Relaxed crystal structures

Nb3Ge (P42/n), relaxed in r2SCAN:
{"group": "P4_2/n", "origin": 2, "cell": {"a": 10.312, "c": 5.264}, "sites": [["Nb", "8g", 0.037, 0.56, 0.2343], ["Nb", "8g", 0.1016, 0.2334, 0.0293], ["Nb", "8g", 0.154, 0.666, 0.7137], ["Ge", "8g", 0.0454, 0.2223, 0.5335]]}
